Relaxed crystal structures

RbBa3Bi4O12 (Im-3m), relaxed in r2SCAN:
{"group": "Im-3m", "cell": {"a": 8.665}, "sites": [["Rb", "2a", 0, 0, 0], ["Ba", "6b", 0, 0.5, 0.5], ["Bi", "8c", 0.25, 0.25, 0.25], ["O", "24h", 0, 0.2569, 0.2569]]}

KBa3Bi4O12 (Im-3m), relaxed in r2SCAN:
{"group": "Im-3m", "cell": {"a": 8.651}, "sites": [["K", "2a", 0, 0, 0], ["Ba", "6b", 0, 0.5, 0.5], ["Bi", "8c", 0.25, 0.25, 0.25], ["O", "24h", 0, 0.2559, 0.2559]]}

NaBa3Bi4O12 (Im-3m), relaxed in r2SCAN:
{"group": "Im-3m", "cell": {"a": 8.634}, "sites": [["Na", "2a", 0, 0, 0], ["Ba", "6b", 0, 0.5, 0.5], ["Bi", "8c", 0.25, 0.25, 0.25], ["O", "24h", 0, 0.2547, 0.2547]]}

KBa2Bi3O9 (P-3m1), relaxed in r2SCAN:
{"group": "P-3m1", "cell": {"a": 6.091, "c": 7.463}, "sites": [["K", "1a", 0, 0, 0], ["Ba", "2d", "1/3", "2/3", 0.6676], ["Bi", "1b", 0, 0, 0.5], ["Bi", "2d", "1/3", "2/3", 0.1637], ["O", "3e", 0.5, 0, 0], ["O", "6i", 0.1704, 0.8296, 0.3425]]}

KBa2Bi3O9 (P-3m1), relaxed in HSE06:
{"group": "P-3m1", "cell": {"a": 6.071, "c": 7.449}, "sites": [["K", "1a", 0, 0, 0], ["Ba", "2d", "1/3", "2/3", 0.6664], ["Bi", "1b", 0, 0, 0.5], ["Bi", "2d", "1/3", "2/3", 0.1634], ["O", "3e", 0.5, 0, 0], ["O", "6i", 0.1696, 0.8304, 0.3439]]}

KBa3Bi4O12 (Pmm2), relaxed in r2SCAN:
{"group": "Pmm2", "cell": {"a": 6.096, "b": 8.622, "c": 6.126}, "sites": [["K", "1a", 0, 0, 0.5], ["Ba", "1b", 0, 0.5, 0.4922], ["Ba", "1c", 0.5, 0, -0.009], ["Ba", "1d", 0.5, 0.5, -0.0094], ["Bi", "2g", 0, 0.2482, -0.0052], ["Bi", "2h", 0.5, 0.248, 0.4933], ["O", "1a", 0, 0, 0.0385], ["O", "1b", 0, 0.5, 0.946], ["O", "1c", 0.5, 0, 0.4441], ["O", "1d", 0.5, 0.5, 0.5359], ["O", "4i", 0.2513, 0.2801, 0.2403], ["O", "4i", 0.256, 0.233, 0.7531]]}

KBa3Bi4O12 (R-3m), relaxed in r2SCAN:
{"group": "R-3m", "cell": {"a": 6.112, "c": 30.001}, "sites": [["K", "3a", 0, 0, 0], ["Ba", "3b", 0, 0, 0.5], ["Ba", "6c", 0, 0, 0.2514], ["Bi", "6c", 0, 0, 0.1244], ["Bi", "6c", 0, 0, 0.3743], ["O", "9d", 0.5, 0, 0.5], ["O", "9e", 0.5, 0, 0], ["O", "18h", 0.1633, 0.8367, 0.5803]]}

RbBa3Bi4O12 (R-3c), relaxed in r2SCAN:
{"group": "R-3c", "cell": {"a": 12.253, "c": 14.989}, "sites": [["Rb", "6a", 0, 0, 0.25], ["Ba", "18e", 0.4981, 0, 0.25], ["Bi", "6b", 0, 0, 0], ["Bi", "18d", 0.5, 0, 0], ["O", "18e", 0.2454, 0, 0.25], ["O", "18e", 0.7326, 0, 0.25], ["O", "36f", 0.0712, 0.1703, 0.9213]]}

RbBa3Bi4O12 (R32), relaxed in r2SCAN:
{"group": "R32", "cell": {"a": 6.127, "c": 29.956}, "sites": [["Rb", "3a", 0, 0, 0], ["Ba", "3b", 0, 0, 0.5], ["Ba", "6c", 0, 0, 0.2513], ["Bi", "6c", 0, 0, 0.1246], ["Bi", "6c", 0, 0, 0.3744], ["O", "9d", 0.5185, 0, 0], ["O", "9e", 0.5333, 0, 0.5], ["O", "18f", 0.007, 0.4674, 0.2465]]}
